Relaxed structures from a DFT study of these cases:
- the reaction H2 → H* + H* on a disordered RuO2 layer on Ru(0001), with 3.8 OH per nm² (a model of ruthenium's native oxide)
- the reaction OH* + H2 → H* + H2O on a disordered RuO2 layer on Ru(0001), with 3.8 OH per nm² (a model of ruthenium's native oxide)
- H2 adsorbed on a disordered RuO2 layer on Ru(0001), with 3.8 OH per nm² (a model of ruthenium's native oxide)

They can include metastable forms and reference structures, such as a clean host or a free molecule. Learned potentials proposed many of the starting structures, and made any amorphous part.

A slab (H6O35Ru91, net moment 3.8 μB), relaxed in r2SCAN+rVV10 with the first 25 atoms held:
132
Lattice="13.485 0 0 -6.7425 11.6784 0 0 0 25" pbc="T T F"
Ru 1.348 0.779 6
Ru 4.045 0.779 6
Ru 6.742 0.779 6
Ru 9.439 0.779 6
Ru 12.136 0.779 6
Ru 0 3.114 6
Ru 2.697 3.114 6
Ru 5.394 3.114 6
Ru 8.091 3.114 6
Ru 10.788 3.114 6
Ru -1.349 5.45 6
Ru 1.348 5.45 6
Ru 4.045 5.45 6
Ru 6.742 5.45 6
Ru 9.439 5.45 6
Ru -2.697 7.786 6
Ru 0 7.786 6
Ru 2.697 7.786 6
Ru 5.394 7.786 6
Ru 8.091 7.786 6
Ru -4.046 10.121 6
Ru -1.349 10.121 6
Ru 1.348 10.121 6
Ru 4.045 10.121 6
Ru 6.742 10.121 6
Ru 5.387 1.56 8.03
Ru 1.338 3.899 8.026
Ru 4.035 3.902 8.041
Ru 9.433 3.879 8.014
Ru -2.68 6.225 8.022
Ru -0.017 6.244 8.035
Ru -4.043 8.545 8.04
Ru -1.345 8.57 8.05
Ru 1.354 8.567 8.036
Ru 6.744 8.558 8.016
Ru -5.373 10.916 8.038
Ru -2.701 10.889 8.039
Ru 0.006 1.538 8.068
Ru 8.098 1.547 8.066
Ru 10.782 1.544 8.072
Ru 2.667 1.565 8.072
Ru -1.359 3.895 8.057
Ru 6.745 3.881 8.061
Ru 2.731 6.236 8.053
Ru 5.411 6.208 8.074
Ru 8.074 6.236 8.054
Ru 4.073 8.59 8.067
Ru -0.001 10.893 8.06
Ru 2.714 10.888 8.103
Ru 5.393 10.913 8.069
Ru 9.44 5.42 10.034
Ru 1.346 5.528 10.029
Ru 6.684 0.755 10.113
Ru 4.034 0.872 10.102
Ru 5.386 3.087 10.107
Ru 8.094 3.058 10.113
Ru 10.742 3.093 10.057
Ru -0.031 3.188 10.075
Ru 2.603 3.169 10.136
Ru 6.775 5.359 10.147
Ru -2.687 7.738 10.086
Ru 5.431 7.696 10.144
Ru -0.014 7.797 10.114
Ru 2.777 7.792 10.101
Ru 8.167 7.78 10.126
Ru 1.251 10.029 10.148
Ru -3.992 10.065 10.104
Ru 6.825 10.254 10.063
Ru 1.31 0.83 10.218
Ru 12.167 0.811 10.182
Ru 9.433 0.851 10.201
Ru -1.302 5.44 10.168
Ru 4.103 5.455 10.16
Ru -1.3 10.126 10.158
Ru 4.257 10.05 10.284
O 2.612 10.769 11.384
O -0.588 4.278 11.768
O -2.717 9.89 11.818
O 6.574 0.576 12.037
O 3.988 1.312 11.978
O 8.876 2.188 11.951
O 9.506 5.12 11.952
O 1.194 6.093 11.998
O 5.701 7.388 12.044
O 2.243 3.473 12.103
O 8.461 7.659 12.122
O 2.993 7.962 12.073
O 11.893 1.109 12.203
Ru 6.825 8.925 12.242
O 5.082 9.957 12.235
O 1.295 1.016 12.252
Ru 4.114 3.272 12.344
O 6.885 4.799 12.286
Ru -3.916 11.508 12.345
O 4.16 5.29 12.4
Ru 6.524 11.359 12.379
Ru 6.851 2.476 12.458
Ru -2.989 8.044 12.629
Ru -2.149 5.512 12.708
Ru -0.27 7.497 12.678
Ru 1.695 9.374 12.667
Ru -0.801 10.446 12.787
O -5.399 10.261 12.909
Ru 0.862 4.555 13.151
O 10.996 3.68 13.299
Ru 8.253 5.87 13.253
Ru 2.67 6.452 13.253
Ru 5.793 5.987 13.485
O 5.333 2.749 13.56
O -1.426 8.709 13.588
Ru 12.064 2.099 13.814
Ru 9.312 2.794 13.772
O -0.539 5.835 13.786
O -3.388 6.547 13.816
O 1.306 7.833 13.821
O 0.771 10.566 13.793
O -2.446 11.259 13.859
O 0.117 3.022 14.029
H 4.539 0.474 14.149
H 7.74 0.779 14.124
O 7.645 1.749 14.231
O 8.436 4.298 14.342
O 7.139 7.055 14.316
O 12.902 0.3 14.384
O 4.283 6.989 14.422
O 2.276 4.913 14.598
H 5.492 11.432 14.82
O 10.543 1.93 14.886
H 6.39 4.178 15.023
O 5.668 4.826 14.987
H 4.228 6.597 15.306
H 1.849 5.23 15.405

A slab (H8O35Ru91, net moment 3 μB), relaxed in r2SCAN+rVV10 with the first 25 atoms held:
134
Lattice="13.485 0 0 -6.7425 11.6784 0 0 0 25" pbc="T T F"
Ru 1.348 0.779 6
Ru 4.045 0.779 6
Ru 6.742 0.779 6
Ru 9.44 0.779 6
Ru 12.136 0.779 6
Ru 0 3.114 6
Ru 2.697 3.114 6
Ru 5.394 3.114 6
Ru 8.091 3.114 6
Ru 10.788 3.114 6
Ru -1.348 5.45 6
Ru 1.348 5.45 6
Ru 4.045 5.45 6
Ru 6.742 5.45 6
Ru 9.44 5.45 6
Ru -2.697 7.786 6
Ru 0 7.786 6
Ru 2.697 7.786 6
Ru 5.394 7.786 6
Ru 8.091 7.786 6
Ru -4.045 10.121 6
Ru -1.348 10.121 6
Ru 1.348 10.121 6
Ru 4.045 10.121 6
Ru 6.742 10.121 6
Ru 5.385 1.56 8.031
Ru 1.338 3.898 8.025
Ru 4.034 3.901 8.04
Ru 9.433 3.879 8.013
Ru -2.68 6.225 8.023
Ru -0.019 6.243 8.033
Ru -4.043 8.544 8.04
Ru -1.347 8.568 8.048
Ru 1.355 8.57 8.041
Ru 6.743 8.558 8.015
Ru -5.373 10.917 8.036
Ru -2.701 10.89 8.036
Ru 0.006 1.536 8.071
Ru 8.097 1.549 8.064
Ru 10.783 1.546 8.074
Ru 2.664 1.564 8.075
Ru -1.36 3.897 8.058
Ru 6.745 3.882 8.06
Ru 2.73 6.235 8.052
Ru 5.41 6.208 8.073
Ru 8.073 6.238 8.053
Ru 4.072 8.591 8.065
Ru 0.005 10.89 8.067
Ru 2.712 10.888 8.104
Ru 5.394 10.914 8.066
Ru 9.438 5.421 10.034
Ru 1.345 5.527 10.028
Ru 6.683 0.755 10.111
Ru 4.034 0.871 10.101
Ru 5.387 3.089 10.105
Ru 8.092 3.06 10.114
Ru 10.742 3.096 10.06
Ru -0.034 3.191 10.076
Ru 2.6 3.168 10.137
Ru 6.774 5.36 10.146
Ru -2.69 7.739 10.088
Ru 5.432 7.699 10.137
Ru -0.013 7.796 10.112
Ru 2.776 7.787 10.095
Ru 8.165 7.783 10.123
Ru -3.988 10.065 10.1
Ru -1.306 10.13 10.15
Ru 6.828 10.249 10.06
Ru 1.305 0.833 10.239
Ru 12.162 0.81 10.182
Ru 9.43 0.857 10.195
Ru -1.303 5.44 10.17
Ru 4.103 5.455 10.159
Ru 1.245 10.019 10.175
Ru 4.256 10.053 10.278
O 2.617 10.789 11.366
O -0.587 4.281 11.773
O -2.722 9.892 11.816
O 6.578 0.58 12.033
O 3.989 1.317 11.975
O 8.87 2.19 11.952
O 9.505 5.133 11.952
O 1.195 6.096 11.995
O 5.705 7.397 12.038
O 2.239 3.483 12.106
O 8.462 7.665 12.118
O 2.982 7.947 12.052
O 11.902 1.104 12.204
Ru 6.837 8.927 12.249
O 5.094 9.963 12.23
O 1.303 1.032 12.272
Ru 4.111 3.281 12.339
O 6.884 4.804 12.284
Ru -3.91 11.51 12.341
O 4.16 5.296 12.394
Ru 6.54 11.365 12.371
Ru 6.847 2.48 12.457
Ru -2.994 8.048 12.628
Ru -2.144 5.52 12.713
Ru -0.251 7.529 12.67
Ru 1.744 9.419 12.754
Ru -0.809 10.437 12.769
O -5.384 10.264 12.923
Ru 0.861 4.564 13.153
Ru 2.666 6.453 13.247
O 10.986 3.691 13.291
Ru 8.251 5.879 13.251
Ru 5.791 5.996 13.478
H 3.616 9.836 13.547
O 5.326 2.753 13.558
O -1.428 8.712 13.586
Ru 12.059 2.112 13.807
Ru 9.308 2.802 13.77
O -0.536 5.852 13.782
O -3.388 6.553 13.819
O 1.306 7.841 13.838
O 0.709 10.59 13.831
O -2.432 11.269 13.856
H 4.571 0.488 14.119
H 7.719 0.788 14.14
O 0.118 3.034 14.054
H 3.085 9.871 14.126
O 7.64 1.761 14.234
O 8.433 4.308 14.336
O 7.137 7.071 14.306
O 12.889 0.297 14.371
O 4.28 7.004 14.409
O 2.278 4.917 14.601
H 0.229 0.424 14.858
O 10.55 1.945 14.878
H 6.376 4.178 15.012
O 5.667 4.84 14.984
H 4.228 6.625 15.299
H 1.848 5.24 15.404

A slab (H8O35Ru91, net moment 3.7 μB), relaxed in r2SCAN+rVV10 with the first 25 atoms held:
134
Lattice="13.485 0 0 -6.7425 11.6784 0 0 0 25" pbc="T T F"
Ru 1.348 0.779 6
Ru 4.045 0.779 6
Ru 6.742 0.779 6
Ru 9.44 0.779 6
Ru 12.136 0.779 6
Ru 0 3.114 6
Ru 2.697 3.114 6
Ru 5.394 3.114 6
Ru 8.091 3.114 6
Ru 10.788 3.114 6
Ru -1.348 5.45 6
Ru 1.348 5.45 6
Ru 4.045 5.45 6
Ru 6.742 5.45 6
Ru 9.44 5.45 6
Ru -2.697 7.786 6
Ru 0 7.786 6
Ru 2.697 7.786 6
Ru 5.394 7.786 6
Ru 8.091 7.786 6
Ru -4.045 10.121 6
Ru -1.348 10.121 6
Ru 1.348 10.121 6
Ru 4.045 10.121 6
Ru 6.742 10.121 6
Ru 5.388 1.562 8.025
Ru 1.341 3.898 8.024
Ru 4.034 3.901 8.043
Ru 9.431 3.881 8.013
Ru -2.68 6.227 8.025
Ru -0.018 6.244 8.033
Ru -4.044 8.541 8.043
Ru -1.346 8.568 8.047
Ru 1.355 8.568 8.035
Ru 6.748 8.557 8.03
Ru -5.374 10.917 8.036
Ru -2.708 10.889 8.037
Ru 0.01 1.533 8.072
Ru 8.096 1.549 8.065
Ru 10.778 1.546 8.067
Ru 2.661 1.563 8.068
Ru -1.36 3.895 8.055
Ru 6.744 3.886 8.06
Ru 2.73 6.238 8.052
Ru 5.409 6.214 8.082
Ru 8.073 6.24 8.057
Ru 4.076 8.588 8.072
Ru -0.004 10.894 8.056
Ru 2.711 10.887 8.101
Ru 5.386 10.912 8.061
Ru 9.436 5.418 10.037
Ru 1.345 5.528 10.025
Ru 6.817 10.264 10.041
Ru 6.68 0.753 10.109
Ru 4.035 0.875 10.095
Ru 5.391 3.087 10.104
Ru 8.091 3.06 10.115
Ru 10.739 3.094 10.053
Ru -0.03 3.194 10.071
Ru 2.605 3.165 10.132
Ru 6.772 5.371 10.145
Ru -2.689 7.737 10.092
Ru -0.014 7.796 10.111
Ru 2.777 7.793 10.104
Ru 8.159 7.78 10.139
Ru 1.246 10.03 10.143
Ru -3.997 10.05 10.103
Ru 12.157 0.816 10.172
Ru 9.43 0.85 10.2
Ru -1.304 5.437 10.165
Ru 4.098 5.458 10.161
Ru 5.447 7.707 10.156
Ru -1.303 10.121 10.153
Ru 1.292 0.841 10.288
Ru 4.253 10.062 10.278
O 2.596 10.764 11.386
O -0.592 4.252 11.77
O -2.732 9.879 11.811
O 9.489 5.062 11.943
O 6.578 0.546 12.029
O 4.007 1.308 11.971
O 8.887 2.175 11.953
O 1.187 6.084 11.99
O 2.265 3.489 12.1
O 5.686 7.416 12.119
O 2.998 7.951 12.078
O 11.909 1.155 12.192
O 8.376 7.655 12.214
O 5.064 10.056 12.196
O 1.32 1.095 12.292
Ru 4.134 3.256 12.341
O 6.884 4.84 12.267
Ru 6.775 8.961 12.329
Ru 6.567 11.424 12.334
Ru -3.912 11.514 12.305
O 4.178 5.279 12.391
Ru 6.862 2.433 12.463
Ru -3.027 8.03 12.622
Ru -2.158 5.474 12.697
Ru -0.283 7.485 12.668
Ru 1.685 9.356 12.655
Ru -0.818 10.424 12.78
O -5.36 10.331 12.872
Ru 0.859 4.546 13.149
Ru 2.66 6.437 13.248
Ru 8.273 5.838 13.265
O 11.001 3.686 13.368
Ru 5.751 5.944 13.482
O 5.344 2.709 13.555
O -1.458 8.681 13.572
Ru 12.071 2.092 13.831
Ru 9.318 2.758 13.788
O -0.55 5.823 13.773
O -3.405 6.508 13.796
O 1.295 7.813 13.812
O 0.752 10.533 13.79
H 6.475 9.049 13.915
O -2.433 11.249 13.853
O 0.126 3.015 14.04
H 4.56 0.46 14.148
H 7.757 0.725 14.112
O 7.659 1.695 14.222
O 12.9 0.274 14.355
O 8.41 4.241 14.351
O 4.268 6.941 14.445
H 7.14 7.762 14.487
O 2.266 4.906 14.6
O 7.175 6.793 14.674
H 5.481 11.389 14.752
O 10.541 1.873 14.892
O 5.618 4.705 14.925
H 6.495 4.35 15.155
H 4.19 6.521 15.315
H 1.827 5.23 15.399

A slab (H8O35Ru91, net moment 3.9 μB), relaxed in r2SCAN+rVV10 with the first 25 atoms held:
134
Lattice="13.485 0 0 -6.7425 11.6784 0 0 0 25" pbc="T T F"
Ru 1.348 0.779 6
Ru 4.045 0.779 6
Ru 6.742 0.779 6
Ru 9.44 0.779 6
Ru 12.136 0.779 6
Ru 0 3.114 6
Ru 2.697 3.114 6
Ru 5.394 3.114 6
Ru 8.091 3.114 6
Ru 10.788 3.114 6
Ru -1.348 5.45 6
Ru 1.348 5.45 6
Ru 4.045 5.45 6
Ru 6.742 5.45 6
Ru 9.44 5.45 6
Ru -2.697 7.786 6
Ru 0 7.786 6
Ru 2.697 7.786 6
Ru 5.394 7.786 6
Ru 8.091 7.786 6
Ru -4.045 10.121 6
Ru -1.348 10.121 6
Ru 1.348 10.121 6
Ru 4.045 10.121 6
Ru 6.742 10.121 6
Ru 5.386 1.559 8.031
Ru 1.337 3.899 8.025
Ru 4.035 3.901 8.039
Ru 9.433 3.879 8.013
Ru -2.681 6.225 8.022
Ru -0.019 6.243 8.033
Ru -4.043 8.545 8.04
Ru -1.347 8.568 8.047
Ru 1.354 8.57 8.04
Ru 6.744 8.56 8.017
Ru -5.375 10.916 8.038
Ru -2.701 10.89 8.038
Ru 0.005 1.539 8.068
Ru 8.097 1.548 8.064
Ru 10.784 1.545 8.073
Ru 2.668 1.566 8.072
Ru -1.36 3.896 8.058
Ru 6.744 3.882 8.061
Ru 2.73 6.236 8.051
Ru 5.411 6.209 8.074
Ru 8.073 6.236 8.053
Ru 4.072 8.591 8.066
Ru 0.003 10.891 8.067
Ru 2.713 10.888 8.104
Ru 5.393 10.914 8.068
Ru 9.438 5.42 10.035
Ru 1.344 5.527 10.027
Ru 6.683 0.755 10.112
Ru 4.034 0.87 10.103
Ru 5.385 3.088 10.106
Ru 8.092 3.058 10.113
Ru 10.742 3.095 10.059
Ru -0.033 3.188 10.075
Ru 2.603 3.169 10.136
Ru 6.775 5.36 10.147
Ru -2.689 7.738 10.086
Ru 5.43 7.698 10.141
Ru -0.014 7.796 10.111
Ru 2.776 7.787 10.096
Ru 8.166 7.779 10.123
Ru -3.993 10.065 10.102
Ru 6.824 10.254 10.067
Ru 1.311 0.831 10.212
Ru 12.167 0.81 10.184
Ru 9.431 0.856 10.195
Ru -1.302 5.441 10.17
Ru 4.103 5.455 10.158
Ru 1.244 10.019 10.172
Ru -1.307 10.129 10.151
Ru 4.255 10.051 10.281
O 2.615 10.787 11.366
O -0.594 4.282 11.771
O -2.731 9.885 11.816
O 6.58 0.578 12.034
O 3.986 1.314 11.978
O 8.875 2.188 11.951
O 9.507 5.12 11.953
O 1.196 6.091 11.994
O 5.702 7.389 12.041
O 2.239 3.476 12.103
O 8.459 7.657 12.118
O 2.981 7.942 12.052
O 1.294 1.012 12.249
O 11.899 1.108 12.208
Ru 6.833 8.92 12.246
O 5.084 9.953 12.24
Ru 4.111 3.275 12.341
O 6.885 4.799 12.285
Ru -3.914 11.508 12.348
O 4.159 5.291 12.395
Ru 6.528 11.359 12.385
Ru 6.85 2.48 12.456
Ru -2.995 8.04 12.627
Ru -2.144 5.514 12.711
Ru -0.254 7.519 12.67
Ru 1.735 9.41 12.745
Ru -0.814 10.435 12.768
O -5.393 10.26 12.914
Ru 0.859 4.558 13.151
Ru 2.668 6.449 13.247
O 10.992 3.686 13.31
Ru 8.253 5.87 13.253
Ru 5.792 5.989 13.481
H 3.62 9.819 13.539
O 5.33 2.752 13.557
O -1.43 8.707 13.581
Ru 12.064 2.104 13.815
Ru 9.308 2.793 13.773
O -0.536 5.846 13.783
O -3.389 6.547 13.819
O 1.304 7.835 13.836
O 0.707 10.584 13.827
O -2.438 11.257 13.852
O 0.115 3.03 14.035
H 4.556 0.472 14.133
H 7.716 0.782 14.129
H 3.087 9.855 14.117
O 7.638 1.755 14.231
O 8.432 4.298 14.343
O 7.137 7.059 14.312
O 12.925 0.317 14.392
O 4.281 6.995 14.417
O 2.279 4.907 14.594
O 10.539 1.916 14.88
H 5.538 11.454 14.864
H 6.384 4.18 15.022
O 5.666 4.832 14.987
H 4.227 6.598 15.299
H 1.853 5.221 15.403

A slab (H8O35Ru91, net moment 3 μB), relaxed in r2SCAN+rVV10 with the first 25 atoms held:
134
Lattice="13.485 0 0 -6.7425 11.6784 0 0 0 25" pbc="T T F"
Ru 1.348 0.779 6
Ru 4.045 0.779 6
Ru 6.742 0.779 6
Ru 9.44 0.779 6
Ru 12.136 0.779 6
Ru 0 3.114 6
Ru 2.697 3.114 6
Ru 5.394 3.114 6
Ru 8.091 3.114 6
Ru 10.788 3.114 6
Ru -1.348 5.45 6
Ru 1.348 5.45 6
Ru 4.045 5.45 6
Ru 6.742 5.45 6
Ru 9.44 5.45 6
Ru -2.697 7.786 6
Ru 0 7.786 6
Ru 2.697 7.786 6
Ru 5.394 7.786 6
Ru 8.091 7.786 6
Ru -4.045 10.121 6
Ru -1.348 10.121 6
Ru 1.348 10.121 6
Ru 4.045 10.121 6
Ru 6.742 10.121 6
Ru 5.385 1.56 8.03
Ru 1.338 3.898 8.025
Ru 4.034 3.901 8.04
Ru 9.433 3.879 8.014
Ru -2.68 6.225 8.023
Ru -0.019 6.243 8.033
Ru -4.043 8.544 8.04
Ru -1.347 8.568 8.048
Ru 1.355 8.57 8.041
Ru 6.743 8.558 8.015
Ru -5.373 10.917 8.036
Ru -2.701 10.89 8.036
Ru 0.006 1.536 8.071
Ru 8.097 1.549 8.064
Ru 10.783 1.546 8.074
Ru 2.665 1.564 8.075
Ru -1.36 3.897 8.058
Ru 6.745 3.882 8.06
Ru 2.73 6.235 8.052
Ru 5.41 6.208 8.073
Ru 8.073 6.237 8.053
Ru 4.072 8.591 8.065
Ru 0.005 10.89 8.067
Ru 2.712 10.888 8.104
Ru 5.393 10.913 8.066
Ru 9.438 5.421 10.033
Ru 1.345 5.527 10.028
Ru 6.683 0.755 10.111
Ru 4.034 0.871 10.101
Ru 5.386 3.089 10.105
Ru 8.093 3.06 10.114
Ru 10.742 3.096 10.059
Ru -0.033 3.191 10.076
Ru 2.6 3.168 10.137
Ru 6.774 5.36 10.146
Ru -2.69 7.739 10.088
Ru 5.431 7.699 10.137
Ru -0.013 7.796 10.112
Ru 2.776 7.788 10.095
Ru 8.166 7.782 10.123
Ru -3.989 10.065 10.1
Ru 6.827 10.249 10.06
Ru 1.305 0.832 10.237
Ru 12.162 0.81 10.182
Ru 9.43 0.857 10.195
Ru -1.303 5.44 10.17
Ru 4.103 5.455 10.159
Ru 1.245 10.019 10.175
Ru -1.306 10.129 10.151
Ru 4.256 10.052 10.278
O 2.617 10.788 11.366
O -0.586 4.282 11.772
O -2.721 9.891 11.816
O 6.579 0.581 12.033
O 3.989 1.317 11.975
O 8.87 2.191 11.952
O 9.505 5.133 11.952
O 1.195 6.096 11.995
O 5.704 7.397 12.037
O 2.239 3.483 12.106
O 8.463 7.664 12.118
O 2.982 7.948 12.052
O 11.901 1.104 12.205
Ru 6.837 8.926 12.249
O 5.094 9.963 12.23
O 1.303 1.031 12.271
Ru 4.111 3.281 12.339
O 6.884 4.803 12.285
Ru -3.909 11.51 12.341
O 4.16 5.295 12.394
Ru 6.54 11.365 12.37
Ru 6.846 2.481 12.458
Ru -2.993 8.047 12.628
Ru -2.144 5.519 12.713
Ru -0.251 7.528 12.671
Ru 1.744 9.419 12.753
Ru -0.809 10.437 12.769
O -5.384 10.264 12.923
Ru 0.862 4.564 13.153
Ru 2.667 6.454 13.247
O 10.986 3.686 13.28
Ru 8.251 5.878 13.252
Ru 5.792 5.997 13.478
O 5.326 2.754 13.559
O -1.428 8.712 13.584
H 3.618 9.838 13.554
Ru 12.062 2.112 13.807
Ru 9.309 2.801 13.77
O -0.536 5.851 13.782
O -3.388 6.552 13.819
O 1.306 7.841 13.839
O 0.71 10.591 13.831
O -2.432 11.269 13.856
H 4.571 0.488 14.119
H 7.719 0.79 14.14
O 0.118 3.036 14.058
H 3.086 9.873 14.131
O 7.64 1.763 14.233
O 8.435 4.308 14.336
O 7.138 7.07 14.306
O 12.892 0.299 14.371
O 4.281 7.004 14.409
O 2.279 4.916 14.6
H 0.234 0.428 14.854
O 10.555 1.955 14.883
H 6.378 4.18 15.012
O 5.668 4.841 14.984
H 4.229 6.626 15.299
H 1.85 5.24 15.404

A slab (H6O35Ru91, net moment 3.2 μB), relaxed in r2SCAN+rVV10 with the first 25 atoms held:
132
Lattice="13.485 0 0 -6.7425 11.6784 0 0 0 25" pbc="T T F"
Ru 1.348 0.779 6
Ru 4.045 0.779 6
Ru 6.742 0.779 6
Ru 9.44 0.779 6
Ru 12.136 0.779 6
Ru 0 3.114 6
Ru 2.697 3.114 6
Ru 5.394 3.114 6
Ru 8.091 3.114 6
Ru 10.788 3.114 6
Ru -1.348 5.45 6
Ru 1.348 5.45 6
Ru 4.045 5.45 6
Ru 6.742 5.45 6
Ru 9.44 5.45 6
Ru -2.697 7.786 6
Ru 0 7.786 6
Ru 2.697 7.786 6
Ru 5.394 7.786 6
Ru 8.091 7.786 6
Ru -4.045 10.121 6
Ru -1.348 10.121 6
Ru 1.348 10.121 6
Ru 4.045 10.121 6
Ru 6.742 10.121 6
Ru 5.386 1.56 8.03
Ru 1.338 3.899 8.026
Ru 4.034 3.901 8.04
Ru 9.433 3.879 8.014
Ru -2.68 6.225 8.022
Ru -0.018 6.245 8.034
Ru -4.043 8.544 8.041
Ru 1.354 8.567 8.037
Ru 6.743 8.557 8.016
Ru -5.371 10.917 8.036
Ru -2.7 10.889 8.038
Ru 0.006 1.536 8.071
Ru 8.098 1.548 8.067
Ru 10.782 1.544 8.074
Ru 2.664 1.564 8.074
Ru -1.36 3.895 8.058
Ru 6.745 3.881 8.061
Ru 2.73 6.236 8.053
Ru 5.41 6.207 8.074
Ru 8.074 6.237 8.054
Ru -1.346 8.569 8.051
Ru 4.072 8.59 8.065
Ru 0 10.893 8.06
Ru 2.715 10.888 8.102
Ru 5.394 10.913 8.067
Ru 9.439 5.421 10.033
Ru 1.346 5.529 10.029
Ru 6.683 0.755 10.113
Ru 4.034 0.872 10.1
Ru 5.388 3.089 10.106
Ru 8.095 3.059 10.115
Ru 10.742 3.093 10.059
Ru -0.032 3.19 10.075
Ru 2.6 3.169 10.137
Ru 6.774 5.359 10.147
Ru -2.688 7.738 10.088
Ru 5.431 7.697 10.14
Ru -0.015 7.798 10.114
Ru 2.777 7.793 10.1
Ru 8.166 7.783 10.126
Ru 1.252 10.027 10.149
Ru -3.987 10.064 10.103
Ru 6.829 10.25 10.059
Ru 1.306 0.833 10.236
Ru 12.163 0.81 10.184
Ru 9.432 0.852 10.201
Ru -1.301 5.439 10.167
Ru 4.103 5.454 10.16
Ru -1.299 10.128 10.157
Ru 4.259 10.051 10.282
O 2.613 10.771 11.383
O -0.58 4.281 11.769
O -2.717 9.893 11.819
O 6.573 0.576 12.037
O 3.989 1.315 11.975
O 8.868 2.187 11.951
O 9.501 5.131 11.95
O 1.193 6.103 11.997
O 5.702 7.393 12.04
O 2.243 3.479 12.106
O 8.462 7.663 12.122
O 2.995 7.968 12.072
O 11.895 1.098 12.206
Ru 6.828 8.928 12.246
O 5.09 9.962 12.226
O 1.3 1.03 12.267
Ru 4.115 3.278 12.341
O 6.884 4.801 12.286
Ru -3.912 11.51 12.341
O 4.16 5.294 12.399
Ru 6.533 11.358 12.369
Ru 6.848 2.474 12.459
Ru -2.992 8.048 12.632
Ru -2.15 5.516 12.708
Ru -0.27 7.508 12.681
Ru 1.7 9.382 12.673
Ru -0.801 10.445 12.786
O -5.391 10.261 12.92
Ru 0.867 4.566 13.152
O 10.987 3.679 13.268
Ru 8.249 5.876 13.253
Ru 2.669 6.457 13.252
Ru 5.791 5.992 13.483
O 5.328 2.749 13.562
O -1.43 8.713 13.593
Ru 12.066 2.11 13.805
Ru 9.312 2.798 13.768
O -0.54 5.841 13.784
O -3.388 6.549 13.817
O 1.306 7.839 13.823
O 0.769 10.57 13.796
O -2.44 11.271 13.862
O 0.122 3.034 14.047
H 4.556 0.49 14.13
H 7.742 0.783 14.133
O 7.647 1.754 14.233
O 8.438 4.304 14.334
O 7.139 7.063 14.311
O 12.903 0.305 14.369
O 4.283 6.998 14.413
O 2.276 4.923 14.603
H 0.249 0.44 14.844
O 10.561 1.962 14.883
H 6.381 4.175 15.015
O 5.669 4.834 14.986
H 4.229 6.629 15.307
H 1.846 5.248 15.406

A slab (H6O35Ru91, net moment 3.1 μB), relaxed in r2SCAN+rVV10 with the first 25 atoms held:
132
Lattice="13.485 0 0 -6.7425 11.6784 0 0 0 25" pbc="T T F"
Ru 1.348 0.779 6
Ru 4.045 0.779 6
Ru 6.742 0.779 6
Ru 9.44 0.779 6
Ru 12.136 0.779 6
Ru 0 3.114 6
Ru 2.697 3.114 6
Ru 5.394 3.114 6
Ru 8.091 3.114 6
Ru 10.788 3.114 6
Ru -1.348 5.45 6
Ru 1.348 5.45 6
Ru 4.045 5.45 6
Ru 6.742 5.45 6
Ru 9.44 5.45 6
Ru -2.697 7.786 6
Ru 0 7.786 6
Ru 2.697 7.786 6
Ru 5.394 7.786 6
Ru 8.091 7.786 6
Ru -4.045 10.121 6
Ru -1.348 10.121 6
Ru 1.348 10.121 6
Ru 4.045 10.121 6
Ru 6.742 10.121 6
Ru 5.386 1.561 8.03
Ru 1.338 3.899 8.025
Ru 4.034 3.901 8.041
Ru 9.433 3.879 8.014
Ru -2.68 6.225 8.023
Ru -0.018 6.245 8.034
Ru -4.043 8.544 8.041
Ru 1.354 8.567 8.037
Ru 6.743 8.558 8.016
Ru -5.371 10.917 8.036
Ru -2.7 10.889 8.038
Ru 0.006 1.536 8.071
Ru 8.098 1.548 8.067
Ru 10.782 1.545 8.074
Ru 2.664 1.564 8.074
Ru -1.36 3.895 8.058
Ru 6.745 3.881 8.061
Ru 2.73 6.236 8.053
Ru 5.41 6.207 8.073
Ru 8.074 6.238 8.054
Ru -1.346 8.57 8.051
Ru 4.072 8.59 8.065
Ru 0 10.893 8.06
Ru 2.714 10.888 8.103
Ru 5.393 10.913 8.067
Ru 9.438 5.42 10.033
Ru 1.346 5.528 10.029
Ru 6.683 0.755 10.113
Ru 4.034 0.872 10.1
Ru 5.386 3.089 10.106
Ru 8.095 3.06 10.115
Ru 10.742 3.093 10.059
Ru -0.032 3.19 10.075
Ru 2.601 3.169 10.137
Ru 6.774 5.36 10.147
Ru -2.688 7.739 10.089
Ru 5.431 7.697 10.14
Ru -0.015 7.798 10.114
Ru 2.776 7.793 10.099
Ru 8.166 7.783 10.126
Ru 1.252 10.028 10.149
Ru -3.987 10.064 10.102
Ru 6.829 10.249 10.059
Ru 1.306 0.832 10.236
Ru 12.163 0.81 10.185
Ru 9.432 0.851 10.201
Ru -1.302 5.438 10.166
Ru 4.102 5.455 10.159
Ru -1.299 10.128 10.156
Ru 4.258 10.051 10.281
O 2.612 10.77 11.384
O -0.581 4.277 11.77
O -2.712 9.896 11.819
O 6.572 0.574 12.038
O 3.989 1.314 11.975
O 8.871 2.186 11.952
O 9.501 5.128 11.951
O 1.192 6.101 11.996
O 5.7 7.394 12.04
O 2.242 3.479 12.105
O 8.462 7.664 12.121
O 2.993 7.967 12.072
O 11.896 1.1 12.206
Ru 6.826 8.928 12.247
O 5.089 9.963 12.225
O 1.3 1.029 12.268
Ru 4.114 3.276 12.343
O 6.883 4.804 12.283
Ru -3.913 11.509 12.341
O 4.159 5.293 12.399
Ru 6.531 11.359 12.369
Ru 6.85 2.471 12.46
Ru -2.992 8.05 12.63
Ru -2.152 5.516 12.708
Ru -0.27 7.506 12.678
Ru 1.699 9.381 12.673
Ru -0.799 10.446 12.789
O -5.392 10.262 12.918
Ru 0.866 4.564 13.152
O 10.989 3.685 13.281
Ru 8.248 5.878 13.251
Ru 2.668 6.456 13.251
Ru 5.79 5.992 13.481
O 5.331 2.747 13.56
O -1.429 8.712 13.593
Ru 12.064 2.109 13.807
Ru 9.313 2.799 13.77
O -0.541 5.841 13.783
O -3.389 6.551 13.816
O 1.305 7.837 13.822
O 0.769 10.567 13.8
O -2.442 11.269 13.863
O 0.122 3.031 14.045
H 4.553 0.487 14.135
H 7.745 0.782 14.136
O 7.649 1.752 14.234
O 8.433 4.304 14.332
O 7.137 7.065 14.31
O 12.902 0.304 14.369
O 4.282 6.997 14.413
O 2.275 4.923 14.603
H 0.248 0.439 14.844
O 10.557 1.953 14.882
H 6.384 4.177 15.012
O 5.67 4.833 14.984
H 4.228 6.628 15.306
H 1.845 5.248 15.405
